Relaxed structures: P-3m1 Ta2C(0001) on Fm-3m Cu(111)

9 cells of Ta2C(0001) on 13 of Cu(111), with [1-210] along [3-41]; the film is strained by −2.2% and −2.2% in the plane and +1.7% along its normal. The learned potential PET-MAD placed the film on the substrate, for up to three pairs of terminations. DFT then relaxed up to 6 Å on each side of the interface, with the rest of the substrate held and the rest of the film rigid, and the same atoms of each slab alone.

The strained slab of P-3m1 Ta2C(0001) alone (27 C and 54 Ta atoms), relaxed in r2SCAN+rVV10:
81
Lattice="-2.5239 8.7432 0 -6.3098 -6.5574 0 0 0 25.6" pbc="T T F"
Ta -5.519 -5.083 6.541
Ta -3.416 -2.897 6.541
Ta -6.361 -2.168 6.541
Ta -1.313 -0.711 6.541
Ta -4.258 0.017 6.541
Ta -7.202 0.746 6.541
Ta -2.154 2.203 6.541
Ta -5.099 2.932 6.541
Ta -2.996 5.118 6.541
C -5.101 -3.39 7.791
C -2.997 -1.204 7.791
C -5.942 -0.475 7.791
C -0.894 0.982 7.791
C -3.839 1.71 7.791
C -6.783 2.439 7.791
C -1.735 3.896 7.791
C -4.68 4.625 7.791
C -2.577 6.811 7.791
Ta -6.785 -3.883 9.048
Ta -4.682 -1.697 9.048
Ta -7.626 -0.969 9.048
Ta -2.579 0.488 9.048
Ta -5.523 1.217 9.048
Ta -8.468 1.946 9.048
Ta -3.42 3.403 9.048
Ta -6.364 4.131 9.048
Ta -4.261 6.317 9.048
Ta -5.515 -5.066 11.519
Ta -3.412 -2.88 11.519
Ta -6.357 -2.152 11.519
Ta -1.309 -0.695 11.519
Ta -4.253 0.034 11.519
Ta -7.198 0.763 11.519
Ta -2.15 2.22 11.519
Ta -5.095 2.948 11.519
Ta -2.991 5.134 11.519
C -5.095 -3.366 12.8
C -2.991 -1.18 12.8
C -5.936 -0.451 12.8
C -0.888 1.006 12.8
C -3.833 1.734 12.8
C -6.777 2.463 12.8
C -1.729 3.92 12.8
C -4.674 4.649 12.8
C -2.571 6.835 12.8
Ta -6.777 -3.85 14.081
Ta -4.674 -1.664 14.081
Ta -7.618 -0.936 14.081
Ta -2.57 0.522 14.081
Ta -5.515 1.25 14.081
Ta -8.46 1.979 14.081
Ta -3.412 3.436 14.081
Ta -6.356 4.165 14.081
Ta -4.253 6.35 14.081
Ta -5.515 -5.062 16.516
Ta -3.411 -2.876 16.516
Ta -6.356 -2.147 16.516
Ta -1.308 -0.69 16.516
Ta -4.253 0.038 16.516
Ta -7.197 0.767 16.516
Ta -2.149 2.224 16.516
Ta -5.094 2.953 16.516
Ta -2.991 5.139 16.516
C -5.095 -3.362 17.804
C -2.992 -1.176 17.804
C -5.936 -0.447 17.804
C -0.888 1.01 17.804
C -3.833 1.739 17.804
C -6.778 2.467 17.804
C -1.73 3.924 17.804
C -4.674 4.653 17.804
C -2.571 6.839 17.804
Ta -6.779 -3.847 19.1
Ta -4.676 -1.662 19.1
Ta -7.62 -0.933 19.1
Ta -2.572 0.524 19.1
Ta -5.517 1.253 19.1
Ta -8.462 1.981 19.1
Ta -3.414 3.438 19.1
Ta -6.358 4.167 19.1
Ta -4.255 6.353 19.1
